Relaxed surfaces of SSeZn2 (P-4m2)

Miller indices refer to the conventional cell with roughly a = 3.9 Å, c = 5.5 Å. A slab's termination, or an adsorbate's site, needn't be the most stable one. Unless it was free, the lattice is the bulk crystal's, which may come from another functional.

A (100) slab (4 S, 4 Se and 8 Zn atoms), relaxed in r2SCAN with the first 8 atoms held:
16
Lattice="3.9083 0 0 0 5.5263 0 0 0 27.6191" pbc="T T F"
S 0 0 10.878
Zn 1.954 1.31 10.878
Se 1.954 2.763 12.832
Zn 0 4.216 12.832
S 0 0 14.787
Zn 1.954 1.31 14.787
Se 1.954 2.763 16.741
Zn 0 4.216 16.741
S 0 5.442 6.901
Zn 1.954 0.955 7.37
Se 1.954 2.778 8.917
Zn 0 4.237 8.882
S 0 0.039 18.658
Zn 1.954 1.369 18.798
Zn 0 3.825 20.132
Se 1.954 2.689 20.842

A (112) slab (7 S, 7 Se and 14 Zn atoms), relaxed in r2SCAN:
28
Lattice="5.5272 0 0 0 7.816 0 0 0 25.765" pbc="T T F"
Se 2.813 1.995 6.8
S 2.769 5.817 6.965
Zn 1.638 3.934 7.51
Zn 1.773 7.782 7.452
Zn 4.035 2.01 8.906
Zn 4.092 5.8 8.864
Se 5.453 0.012 8.972
S 5.451 3.891 9.013
S 2.705 1.946 10.893
Zn 1.331 3.857 10.914
Se 2.715 5.868 10.923
Zn 1.306 0.048 10.992
Zn 4.066 1.897 12.813
Se 5.449 3.907 12.882
S 5.455 7.815 12.882
Zn 4.066 5.916 12.952
Se 2.715 1.945 14.842
Zn 1.306 7.765 14.773
Zn 1.331 3.957 14.851
S 2.705 5.867 14.872
S 5.451 3.922 16.752
Se 5.453 7.801 16.793
Zn 4.092 2.013 16.901
Zn 4.035 5.804 16.859
Zn 1.773 0.031 18.313
Zn 1.638 3.88 18.255
S 2.769 1.997 18.799
Se 2.813 5.819 18.965

A (110) slab (6 S, 6 Se and 12 Zn atoms), relaxed in r2SCAN:
24
Lattice="5.5263 0 0 0 5.5272 0 0 0 30.5216" pbc="T T F"
Zn 1.402 4.069 8.11
Se 2.93 0.175 8.191
S 5.385 2.63 8.393
Zn 1.329 1.334 9.718
Zn 4.193 4.194 9.718
Se 2.751 2.777 11.106
S 0.009 5.52 11.13
Zn 4.224 1.4 12.483
Zn 1.306 4.137 12.513
Se 2.768 0.012 13.869
S 5.521 2.765 13.889
Zn 1.318 1.389 15.261
Zn 4.208 4.152 15.261
S 0.005 0.001 16.633
Se 2.758 2.776 16.652
Zn 4.221 1.373 18.009
Zn 1.302 4.164 18.039
Se 2.775 0.013 19.416
S 5.517 2.756 19.392
Zn 1.333 1.43 20.803
Zn 4.198 4.098 20.804
S 0.141 5.394 22.129
Se 2.596 2.938 22.331
Zn 4.125 1.306 22.411
